Relaxed structures: amorphous As18Ge16P7Se59

A learned potential made each cell by melting and quenching, and DFT then relaxed it at 0 K.

A cell of the glass, with its volume free (As17Ge16P7Se58), relaxed in r2SCAN+rVV10:
98
Lattice="14.201 0 0 0 14.201 0 0 0 14.201" pbc="T T T"
Ge 9.714 14.194 0.248
Ge 5.766 7.361 0.416
P 6.801 11.88 0.448
Se 0.284 2.547 0.776
Se 3.711 8.489 0.817
Se 4.723 12.565 1.01
Se 11.9 13.647 1.046
Se 5.777 5.079 1.127
Ge 11.446 9.128 1.204
Se 7.599 8.429 1.434
Ge 2.329 3.625 1.505
Se 9.611 5.513 1.77
Se 8.197 13.159 1.784
Ge 9.65 3.173 2.164
Se 13.336 10.11 2.259
Se 3.851 2.168 2.618
Ge 7.488 5.26 2.791
Se 1.635 5.407 2.911
As 4.53 11.097 3.001
Se 2.1 11.393 3.057
Se 10.213 8.668 3.202
As 1.929 0.86 3.304
Se 11.505 2.291 3.329
P 6.324 8.522 3.399
Se 7.689 2.99 3.544
As 3.832 5.899 3.902
Ge 11.969 9.916 4.213
Se 7.134 10.216 4.497
Se 11.456 12.258 4.475
Se 7.058 6.666 4.631
Se 4.873 12.737 4.732
As 2.495 13.071 4.726
Se 8.322 14.088 4.919
Se 13.698 0.368 5.09
P 1.163 1.994 5.179
Se 13.381 6.683 5.266
Se 3.277 7.814 5.317
As 10.653 2.81 5.55
Se 3.943 4.346 5.817
Se 9.935 5.085 5.809
As 9.617 12.262 5.991
As 13.232 8.938 6.124
Se 9.479 8.377 6.662
As 8.706 1.245 6.789
Se 12.715 3.122 6.755
Ge 12.094 5.406 6.78
Se 0.508 11.693 6.986
Ge 3.618 6.302 7.106
Se 2.068 1.067 7.15
As 0.009 14.047 7.444
P 11.503 8.691 7.746
Se 6.894 11.13 7.741
Se 10.274 13.894 7.733
Se 6.176 0.311 8.059
P 10.917 10.808 8.246
Se 1.666 6.049 8.422
Ge 8.785 9.856 8.425
Se 7.805 3.982 8.632
Se 5.366 6.966 8.636
Se 4.019 3.294 9.01
Se 12.335 6.097 9.048
Se 3.244 9.783 9.113
Ge 1.15 10.958 9.168
As 7.348 12.831 9.403
Ge 5.772 4.796 9.567
Ge 1.847 7.96 9.83
Se 13.98 9.135 9.829
As 12.908 3.879 9.918
As 4.933 1.297 9.978
As 9.388 5.041 10.082
Se 11.57 11.23 10.336
Se 0.578 12.996 10.326
Se 10.699 3.054 10.504
Se 8.423 9.007 10.609
Se 5.685 12.278 11.046
Se 1.103 1.753 11.066
As 6.848 2.164 11.339
Ge 10.486 9.516 11.712
P 6.104 4.36 11.848
P 2.068 13.969 11.803
Se 13.779 4.99 11.914
Se 2.223 7.34 12.069
Se 8.125 5.242 12.199
Se 11.192 7.282 12.2
Se 9.17 13.528 12.215
Se 5.862 7.711 12.295
As 3.836 9.03 12.642
Ge 1.007 3.328 12.846
Ge 6.855 13.344 12.845
As 12.97 13.294 13.126
Se 13.382 10.895 13.198
Se 5.808 1.22 13.333
Se 1.556 11.203 13.418
Se 3.101 4.213 13.522
Se 10.24 10.56 13.85
As 1.129 13.548 13.945
Se 12.551 7.463 14.093
Se 9.529 2.344 14.177

A cell of the glass, with its volume free (As19Ge16P7Se60), relaxed in r2SCAN+rVV10:
102
Lattice="14.4267 0 0 0 14.4267 0 0 0 14.4267" pbc="T T T"
Se 0.392 3.512 0.123
Se 5.645 14.097 0.374
Se 10.176 6.205 0.472
As 12.802 8.972 0.504
As 12.591 6.476 0.584
P 6.851 7.032 0.738
Se 6.269 4.804 0.969
As 9.279 2.646 1.088
Se 1.639 8.205 1.072
As 10.506 9.665 1.161
Se 0.564 11.892 1.5
Ge 6.064 10.275 1.605
Se 4.053 11.568 1.69
Se 11.352 11.897 1.667
Se 5.251 8.08 1.989
Ge 0.115 2.426 2.212
Se 11.236 3.617 2.238
Ge 2.104 10.27 2.226
Se 13.249 0.434 2.356
Se 9.177 0.732 2.635
Se 2.294 1.835 2.979
Se 3.145 5.596 2.976
As 13.19 8.93 2.956
Se 7.765 11.208 3.035
As 13.213 11.443 3.12
Ge 5.311 4.631 3.169
Ge 11.32 1.501 3.289
Se 10.816 8.695 3.342
Se 5.487 2.28 3.645
Se 14.132 4.225 3.741
Ge 2.042 3.872 4.157
Se 8.479 4.374 4.157
P 6.241 12.329 4.299
Se 1.842 9.629 4.497
Se 2.936 13.434 4.482
Se 6.637 5.771 4.763
Se 5.448 10.523 5.457
Ge 3.214 11.327 5.48
Se 11.482 1.324 5.639
P 13.759 1.376 5.699
P 8.465 2.712 5.719
Se 7.743 13.365 5.688
Se 11.509 5.258 5.872
Se 0.488 6.557 5.94
As 6.125 2.564 5.954
Se 2.951 3.704 6.346
Se 4.146 7.463 6.355
As 9.352 5.935 6.638
Se 12.047 8.82 6.606
Se 14.139 13.726 6.566
As 5.951 0.182 6.735
As 2.096 14.105 6.686
Ge 2.477 5.934 7.092
Se 14.123 2.718 7.58
Se 7.42 8.752 7.561
Ge 13.692 7.503 7.729
As 9.426 11.033 7.727
Se 2.582 11.959 7.674
Se 11.061 12.794 7.697
As 8.595 3.872 7.841
Ge 12.263 4.145 7.81
Ge 5.461 7.511 8.357
P 9.119 7.549 8.49
Se 7.294 0.8 8.656
Se 10.563 2.806 8.731
Se 0.53 9.234 8.711
As 10.879 9.189 8.671
Se 6.29 5.565 9.206
Se 3.682 1.81 9.349
Se 12.8 5.952 9.312
Se 2.321 5.773 9.457
Se 4.32 9.145 9.736
Se 8.667 11.622 9.946
Ge 2.193 8.106 9.987
As 10.482 13.234 9.999
Ge 5.627 0.895 10.364
Se 1.259 13.396 10.405
P 8.187 7.241 10.538
Ge 2.078 1.138 10.999
Se 0.429 2.849 10.968
As 13.406 14.023 10.975
Se 12.24 11.932 11.119
Se 5.339 13.125 11.145
Se 9.1 5.249 11.192
Se 9.772 8.637 11.821
Se 6.479 2.425 11.964
Se 1.223 8.667 12.086
Se 5.962 9.395 12.44
Se 11.379 2.73 12.502
Se 12.861 6.19 12.603
Ge 10.522 6.557 12.579
Ge 13.665 2.227 12.947
As 6.033 6.997 12.898
Se 3.092 1.206 13.124
Se 8.98 14.137 13.076
Se 3.684 6.497 13.178
As 4.008 13.418 13.155
Se 13.757 14.324 13.342
P 2.929 8.58 13.63
As 7.261 1.167 13.849
As 10.695 1.089 14.138
Se 7.371 10.318 14.073

A cell of the glass, with its volume free (As17Ge16P7Se58), relaxed in r2SCAN+rVV10:
98
Lattice="14.2801 0 0 0 14.2801 0 0 0 14.2801" pbc="T T T"
Se 8.474 11.556 0.048
Ge 11.103 6.136 0.135
As 2.242 11.337 0.142
Se 3.846 4.132 0.539
Se 6.855 6.573 1.029
Ge 10.516 12.07 1.127
Se 10.04 7.942 1.233
Ge 0.301 6.817 1.352
As 2.591 7.844 1.381
P 12.004 9.11 1.434
Se 11.204 4.278 1.606
Se 0.442 4.434 1.732
Ge 12.44 0.643 1.885
Ge 5.694 4.697 1.924
Se 10.173 14.21 2.035
Se 4.064 0.676 2.109
P 2.056 1.725 2.104
Se 2.125 10.022 2.208
P 2.555 3.922 2.418
Se 14.068 13.229 2.375
Se 7.241 2.988 2.539
Se 5.972 9.253 2.933
Se 11.125 10.628 2.902
Se 13.213 7.951 2.984
P 6.837 7.198 3.246
As 9.859 5.287 3.336
Se 12.483 2.197 3.654
Se 5.021 5.799 3.903
Se 1.814 1.427 4.354
Se 5.7 13.039 4.35
P 0.437 13.845 4.41
As 7.827 11.917 4.682
Ge 7.057 3.028 4.922
Se 11.391 5.938 5.124
As 6.428 9.977 5.217
As 10.187 3.873 5.323
Se 11.443 13.155 5.33
Se 8.324 1.065 5.425
Se 0.635 6.321 5.427
As 12.972 0.697 5.492
Se 4.958 2.342 5.716
Se 8.288 8.496 5.704
Se 3.635 8.328 6.046
As 6.169 0.261 6.209
As 14.041 4.234 6.167
Se 8.083 4.764 6.158
Se 0.597 10.571 6.172
As 2.202 12.383 6.154
As 2.681 6.225 6.767
Se 11.296 9.977 6.937
Se 8.141 12.058 7.102
Se 1.626 3.193 7.431
As 8.92 9.801 7.633
As 11.569 12.25 7.583
Se 0.836 13.7 7.708
Se 3.956 11.886 7.859
Ge 3.863 9.577 8.067
As 13.932 11.598 8.138
Se 5.332 5.574 8.162
P 13.225 4.923 8.373
Se 11.132 4.281 8.691
Se 13.372 7.115 8.666
Se 9.728 0.993 8.89
Ge 1.55 7.067 8.852
Se 5.994 9.46 9.107
Se 8.692 6.741 9.364
Ge 0.776 3.916 9.543
As 12.973 1.308 9.643
Ge 6.339 7.184 9.587
Se 2.132 9.18 9.65
Ge 5.298 4.391 10.31
Se 9.573 11.722 10.379
As 10.902 2.424 10.46
Se 7.419 3.303 10.555
Se 6.425 13.788 10.565
Ge 8.776 13.93 10.643
Se 1.926 5.587 10.688
Se 12.921 13.505 10.781
Se 0.318 2.302 11.133
Se 3.9 2.585 11.16
Ge 6.053 1.651 11.558
Se 5.455 6.41 11.65
Ge 9.263 7.409 11.579
Se 11.005 9.013 11.896
Ge 9.14 10.433 12.349
Se 7.464 8.746 12.396
Se 9.768 5.352 12.614
Se 9.646 0.635 12.663
Se 3.137 0.26 12.78
Ge 11.887 14.071 12.824
As 2.59 8.354 13.177
Se 0.752 9.917 13.157
Se 4.114 10.206 13.381
Se 13.268 6.744 13.598
Se 12.282 11.945 13.824
Se 6.429 1.5 13.861
Se 12.945 1.568 14.008
P 4.702 14.194 14.259

A cell of the glass, with its volume free (As19Ge16P7Se60), relaxed in r2SCAN+rVV10:
102
Lattice="14.3721 0 0 0 14.3721 0 0 0 14.3721" pbc="T T T"
Se 1.055 1.122 0.013
Se 8.223 4.387 0.017
Ge 10.089 5.855 0.092
Se 6.001 9.303 0.137
Se 1.33 4.559 0.297
Se 11.921 4.415 0.533
Se 13.968 8.081 0.489
Se 7.468 13.267 0.561
Se 10.374 1.165 0.963
Ge 14.216 13.759 1.148
P 0.39 2.82 1.419
As 9.425 12.247 1.496
Se 9.869 7.622 1.628
Se 3.504 6.959 1.668
Se 1.137 11.887 1.769
Ge 7.877 4.034 2.324
As 3.158 9.167 2.475
Se 8.01 10.546 2.55
Se 4.612 13.082 2.624
Se 7.119 1.935 2.773
As 2.272 2.498 2.787
Ge 13.825 8.231 2.863
Se 12.185 9.985 3.019
Se 13.37 0.352 3.153
Se 6.602 5.797 3.216
Ge 2.345 13.113 3.419
Ge 10.734 6.497 3.506
Se 9.804 13.435 3.595
Se 10.016 4.145 3.717
Se 13.047 6.168 3.766
Se 1.439 8.6 4.115
Se 4.97 9.228 4.083
As 1.128 0.766 4.187
Se 1.569 4.365 4.152
Ge 4.873 11.58 4.466
Ge 8.603 11.649 4.548
Se 4.531 1.285 5.373
Ge 6.601 2.498 5.371
As 6.749 5.007 5.431
Ge 12.123 10.366 5.365
Se 9.558 7.162 5.455
Se 2.759 11.975 5.476
P 9.114 4.911 5.748
Se 8.697 1.448 5.945
Se 6.68 12.19 5.884
Se 9.864 10.471 6.152
Se 13.452 12.137 6.185
As 2.68 4.111 6.268
Se 13.088 8.552 6.52
Se 1.346 5.996 7.089
P 5.197 2.34 7.338
Se 6.893 8.435 7.298
Se 1.324 2.388 7.362
As 3.135 7.546 7.54
As 0.153 10.338 7.496
As 9.257 2.519 8.042
Se 4.384 11.121 8.214
Se 11.007 0.883 8.37
Se 6.126 0.567 8.506
Se 12.717 4.483 8.564
Se 4.28 5.798 8.763
Ge 6.355 10.067 8.973
Ge 6.308 6.961 9.084
Se 9.892 8.6 9.105
Se 1.534 12.448 9.161
Se 1.779 8.479 9.338
Se 7.833 11.908 9.291
Se 11.541 12.066 9.358
Se 7.957 5.265 9.501
Ge 13.061 10.244 9.526
As 1.274 3.343 9.582
P 7.653 1.749 9.689
Ge 12.212 2.451 9.658
P 6.398 3.613 9.736
P 11.88 8.263 10.039
As 2.889 10.565 10.03
Se 3.347 2.123 10.127
Ge 9.721 10.759 10.109
Se 14.263 1.545 10.449
As 11.678 5.444 10.605
Se 6.099 8.604 10.813
As 0.282 12.686 11.248
Se 10.839 3.29 11.413
As 4.009 13.562 11.365
Se 14.265 10.344 11.615
Se 13.814 6.006 11.804
Se 5.831 4.021 11.928
Se 5.522 11.783 12.034
Se 9.866 14.336 12.142
P 3.941 2.744 12.241
Se 9.75 6.884 12.375
As 11.483 8.654 12.386
Se 9.953 10.494 12.461
Se 2.138 12.842 12.813
Se 4.974 0.772 12.894
Se 2.818 9.279 13.207
As 11.787 0.642 13.418
As 8.419 0.858 13.919
As 4.421 7.598 13.885
As 4.319 11.011 13.995
Se 12.598 12.803 14.097
Ge 13.715 5.785 14.175

A cell of the glass, with its volume free (As17Ge16P7Se58), relaxed in r2SCAN+rVV10:
98
Lattice="14.4555 0 0 0 14.4555 0 0 0 14.4555" pbc="T T T"
As 10.298 6.724 0.016
Ge 13.717 5.297 0.062
Se 9.752 12.198 0.277
Se 13.338 10.89 0.438
Se 7.648 9.282 0.754
As 4.416 9.8 0.767
Se 0.677 0.011 0.942
Se 2.027 10.144 0.941
Se 8.859 5.219 1.206
P 6.962 14.353 1.29
Se 3.934 2.166 1.414
Se 4.162 12.889 1.589
As 1.218 8.05 1.798
As 11.929 7.322 1.892
Ge 2.703 0.259 2.077
P 14.031 1.572 2.219
Se 12.045 0.503 2.261
Ge 10.145 2.141 2.288
Se 13.025 5.21 2.324
Se 6.973 3.272 2.669
As 12.464 10.553 2.665
As 5.735 1.244 2.794
As 4.659 8.667 2.948
As 7.169 8.999 3.133
P 13.837 8.66 3.226
Ge 9.251 5.562 3.55
Se 7.433 11.358 3.562
Se 10.514 7.537 3.789
Se 9.101 0.424 3.898
Se 13.723 12.157 3.894
P 0.014 0.691 4.253
Se 3.769 10.4 4.32
Se 2.279 0.292 4.413
Se 10.711 3.818 4.481
Se 1.991 5.686 4.762
Ge 6.55 3.837 4.927
Se 7.324 6.085 4.888
Se 0.514 9.509 4.995
Se 4.253 3.34 5.218
Ge 5.735 11.33 5.217
Se 14.116 2.594 5.461
As 12.027 12.961 5.469
Ge 9.527 2.01 5.569
Se 5.395 13.596 5.933
Ge 0.968 7.421 6.066
P 3.67 5.272 6.244
Se 11.187 10.948 6.546
Se 7.543 2.613 6.689
Se 13.517 6.217 6.841
Se 6.295 9.881 7.018
Se 2.286 11.796 7.046
Ge 13.162 1.317 7.247
Se 13.667 13.475 7.188
Se 8.348 13.322 7.338
Se 2.78 8.034 7.445
Se 10.778 1.448 7.539
Ge 4.03 13.155 7.868
Se 3.09 0.866 8.185
Se 2.733 4.478 8.248
Ge 7.148 11.594 8.409
As 10.312 12.336 8.394
Ge 1.927 9.972 8.5
Se 8.439 6.481 8.807
Se 14.026 9.875 8.782
P 4.836 4.854 9.007
Ge 13.106 6.566 9.145
Se 14.014 2.185 9.324
Se 11.666 4.706 9.463
Se 4.757 7.035 9.719
Se 8.949 10.82 9.728
Se 5.324 12.444 9.722
Ge 1.371 0.692 9.848
Se 11.519 8.213 9.771
As 10.167 6.319 10.481
Se 0.566 6.727 10.53
Se 0.574 13.03 10.525
Ge 6.897 6.67 10.579
Se 2.553 9.909 10.771
As 12.708 13.715 10.833
P 4.812 3.721 10.958
As 0.225 9.113 11.005
Se 12.048 11.485 11.518
Se 6.771 4.547 11.757
Se 2.228 1.471 11.916
As 1.372 3.704 11.892
Se 7.546 8.456 11.989
Se 3.45 4.837 12.397
Se 12.479 0.119 13.123
Se 6.614 12.443 13.095
As 8.747 13.606 13.058
Se 11.705 5.21 13.238
Ge 11.878 12.353 13.734
As 6.757 7.35 14.036
Se 0.189 7.454 14.129
Se 4.361 7.697 14.07
Se 0.586 3.387 14.172
As 5.245 14.139 14.204
Se 8.301 1.169 14.38

A cell of the glass, with its volume free (As19Ge16P7Se60), relaxed in r2SCAN+rVV10:
102
Lattice="14.3947 0 0 0 14.3947 0 0 0 14.3947" pbc="T T T"
Ge 13.438 2.409 0.047
Se 12.251 0.376 0.308
Se 8.671 1.562 0.344
As 5.59 3.521 0.328
Se 11.826 4.152 0.359
Ge 14.167 8.648 0.532
Se 1.174 6.946 1.417
Se 1.369 11.424 1.437
P 10.519 1.021 1.627
Se 7.945 12.206 1.581
Se 0.707 2.872 1.687
Se 5.461 8.213 1.839
Se 8.174 5.98 1.942
P 10.689 3.209 2.036
Se 4.301 4.611 2.041
Se 10.314 9.577 2.236
As 10.287 12.003 2.153
As 13.718 10.396 2.281
Se 3.004 14.279 2.469
P 3.769 9.208 3.034
Ge 1.023 1.009 3.125
Se 4.478 11.397 3.181
As 14.026 6.764 3.257
P 2.322 12.26 3.329
As 7.805 4.092 3.394
P 6.739 7.097 3.364
Se 13.654 13.868 3.583
As 12.303 3.598 3.737
As 5.589 5.106 4.009
As 0.282 8.995 4.138
Se 11.13 5.61 4.359
Se 10.457 12.336 4.531
Se 7.411 10.094 4.572
Se 1.197 5.648 4.695
Se 7.008 14.138 4.745
Se 4.027 8.286 5.118
Se 1.067 2.116 5.245
As 9.17 4.716 5.444
Ge 8.219 12.2 5.365
Ge 13.453 0.872 5.514
Se 11.446 2.121 5.457
Se 12.783 8.759 5.635
Se 8.397 6.904 6.1
Ge 5.576 9.793 6.074
Se 4.143 1.076 6.24
As 14.067 5.853 6.605
Se 0.931 10.965 6.677
Se 3.623 4.776 6.813
Se 4.509 11.804 6.789
Se 7.044 2.716 6.947
As 1.315 13.318 6.932
As 6.286 0.308 6.962
As 9.863 10.011 7.223
Se 13.563 14.199 7.607
As 13.44 9.89 7.744
Se 8.388 11.924 7.708
As 4.477 3.001 7.803
Se 11.629 11.497 7.839
Se 1.109 7.293 7.925
Se 0.148 3.872 8.04
Se 5.875 8.795 8.22
P 10.344 3.399 8.323
Ge 9.03 6.668 8.404
Se 11.029 5.487 8.886
Ge 4.748 10.77 8.937
Se 2.494 13.743 9.011
Se 10.348 0.224 9.092
Ge 8.091 3.291 9.094
Se 9.63 8.792 9.304
Ge 1.175 5.485 9.437
Se 7.263 5.48 9.546
As 11.674 2.16 9.801
Se 2.807 9.95 10.03
Se 3.367 5.06 10.223
Se 6.014 12.237 10.308
Ge 1.839 12.07 10.536
Se 7.031 1.728 10.597
Se 13.876 11.987 10.575
Ge 9.145 0.739 11.078
Se 14.139 6.104 11.252
Se 10.557 2.419 11.941
As 13.213 10.054 11.927
As 5.152 8.153 12.14
Se 9.128 13.067 12.245
Se 0.067 2.677 12.299
Se 8.932 7.229 12.321
Ge 4.885 12.118 12.394
Ge 2.842 5.004 12.534
Se 2.656 12.933 12.57
Se 9.215 9.525 12.685
Se 6.48 4.841 12.801
P 0.51 4.847 12.923
Se 0.903 9.507 13.002
Se 3.62 2.941 13.5
As 6.889 7.03 13.59
Se 3.475 7.067 13.557
Se 5.307 10.098 13.599
Se 12.193 11.393 13.695
Se 5.627 13.98 13.728
Se 12.201 7.535 14.108
Ge 7.937 13.747 14.179
Ge 10.901 9.49 14.336
